Relaxed crystal structures

Ca3VN3 (Cmcm), relaxed in r2SCAN:
{"group": "Cmcm", "cell": {"a": 8.49, "b": 10.329, "c": 5.053}, "sites": [["Ca", "4c", 0, 0.1083, 0.25], ["Ca", "8g", 0.2138, 0.3848, 0.25], ["V", "4c", 0, 0.6973, 0.25], ["N", "4c", 0, 0.8728, 0.25], ["N", "8g", 0.1928, 0.6241, 0.25]]}

Ca3NCl3 (P21/m), relaxed in r2SCAN:
{"group": "P2_1/m", "cell": {"a": 7.759, "b": 3.774, "c": 10.71, "beta": 93.7}, "sites": [["Ca", "2e", 0.0866, 0.25, 0.3935], ["Ca", "2e", 0.1353, 0.25, 0.8535], ["Ca", "2e", 0.6659, 0.25, 0.3698], ["N", "2e", 0.1272, 0.25, 0.6261], ["Cl", "2e", 0.1164, 0.25, 0.1274], ["Cl", "2e", 0.6201, 0.25, 0.1197], ["Cl", "2e", 0.6252, 0.25, 0.6243]]}

Ca3NCl3 (I4132), relaxed in r2SCAN:
{"group": "I4_132", "cell": {"a": 10.733}, "sites": [["N", "8a", 0.125, 0.125, 0.125], ["Ca", "24g", 0.125, 0.1063, 0.3563], ["Cl", "24h", 0.125, 0.3769, 0.8731]]}

Ca3NBr3 (P21/m), relaxed in r2SCAN:
{"group": "P2_1/m", "cell": {"a": 8.114, "b": 3.862, "c": 11.131, "beta": 92.64}, "sites": [["Ca", "2e", 0.0845, 0.25, 0.398], ["Ca", "2e", 0.1237, 0.25, 0.8405], ["Ca", "2e", 0.6813, 0.25, 0.3756], ["N", "2e", 0.1204, 0.25, 0.6211], ["Br", "2e", 0.1303, 0.25, 0.1277], ["Br", "2e", 0.6216, 0.25, 0.6289], ["Br", "2e", 0.6235, 0.25, 0.1228]]}
